Relaxed point defects in Mn3Ga (P63/mmc)

Each is one defect in a periodic cell, named by the atoms that it adds and removes. Nearby atoms may have rearranged, and its site needn't be the most stable one. Unless it was free, the lattice is the bulk crystal's, which may come from another functional.

One Mn vacancy (Ga12Mn35, net moment 41.8 μB), relaxed in r2SCAN:
47
Lattice="8.0952 4.6738 0 0.1915 -9.6792 0 2.6346 4.7843 -8.786" pbc="T T T"
Mn 4.061 -4.141 -7.686
Ga 8.101 -1.841 -7.686
Ga 2.688 -1.72 -7.689
Mn 9.396 0.533 -7.688
Mn 3.96 0.642 -7.687
Mn 6.654 0.573 -7.686
Mn 7.99 3 -7.686
Mn 2.542 3.107 -7.688
Ga 5.302 3.073 -7.686
Mn 9.322 5.39 -7.689
Mn 6.564 5.493 -7.686
Mn 2.849 -3.251 -5.502
Ga 5.528 -3.303 -5.515
Mn 9.609 -0.987 -5.493
Mn 4.153 -0.87 -5.54
Mn 6.856 -0.949 -5.534
Ga 8.17 1.447 -5.488
Mn 5.468 1.516 -5.49
Ga 2.698 1.575 -5.493
Mn 6.779 3.916 -5.493
Mn 9.514 3.863 -5.5
Mn 4.056 3.982 -5.488
Mn 8.091 6.308 -5.494
Mn 2.743 -6.576 -3.272
Mn 4.058 -4.187 -3.285
Mn 6.78 -4.246 -3.288
Mn 1.327 -4.138 -3.292
Mn 5.373 -1.791 -3.314
Ga 8.131 -1.83 -3.304
Ga 2.67 -1.725 -3.29
Mn 3.951 0.644 -3.3
Mn 6.693 0.601 -3.293
Mn 1.232 0.71 -3.304
Mn 8.005 2.994 -3.297
Ga 5.303 3.06 -3.288
Mn 1.516 -5.657 -1.052
Mn 4.22 -5.732 -1.051
Mn 8.312 -3.361 -1.089
Mn 2.833 -3.268 -1.094
Ga 5.533 -3.333 -1.099
Mn 4.148 -0.867 -1.096
Mn 6.873 -0.926 -1.094
Mn 1.427 -0.799 -1.097
Mn 5.453 1.522 -1.095
Ga 8.158 1.458 -1.095
Ga 2.704 1.595 -1.071
Mn 6.78 3.908 -1.091

One Ga vacancy (Ga11Mn36, net moment 46.3 μB), relaxed in r2SCAN:
47
Lattice="8.0952 4.6738 0 0.1915 -9.6792 0 2.6346 4.7843 -8.786" pbc="T T T"
Mn 4.016 -4.271 -7.691
Mn 5.135 -1.86 -7.687
Ga 8.055 -1.86 -7.686
Mn 3.774 0.496 -7.687
Mn 6.587 0.55 -7.687
Mn 9.356 0.519 -7.689
Ga 5.234 3.024 -7.688
Mn 7.944 2.963 -7.685
Mn 2.498 3.081 -7.691
Mn 6.543 5.422 -7.683
Mn 9.223 5.406 -7.683
Mn 2.831 -3.22 -5.582
Mn 9.537 3.849 -5.578
Ga 5.503 -3.342 -5.486
Mn 9.572 -0.986 -5.5
Mn 6.847 -0.927 -5.491
Mn 5.436 1.507 -5.497
Ga 8.168 1.462 -5.512
Ga 2.671 1.554 -5.491
Mn 6.748 3.901 -5.493
Mn 4.015 3.963 -5.488
Mn 8.064 6.297 -5.477
Mn 4.147 -0.862 -5.446
Mn 2.713 -6.583 -3.302
Mn 4.049 -4.175 -3.305
Mn 6.766 -4.248 -3.279
Mn 1.317 -4.132 -3.318
Mn 5.359 -1.783 -3.269
Ga 8.109 -1.834 -3.272
Ga 2.65 -1.726 -3.316
Mn 3.932 0.65 -3.285
Mn 6.687 0.602 -3.283
Mn 1.205 0.705 -3.294
Mn 7.983 2.994 -3.309
Ga 5.279 3.056 -3.294
Mn 4.208 -5.711 -1.091
Mn 1.511 -5.643 -1.141
Mn 2.804 -3.273 -1.097
Ga 5.533 -3.322 -1.075
Mn 4.115 -0.883 -1.088
Mn 1.383 -0.826 -1.11
Ga 8.136 1.445 -1.102
Mn 5.432 1.508 -1.1
Ga 2.674 1.551 -1.097
Mn 6.745 3.907 -1.095
Mn 8.286 -3.332 -1.011
Mn 6.907 -0.931 -1.005
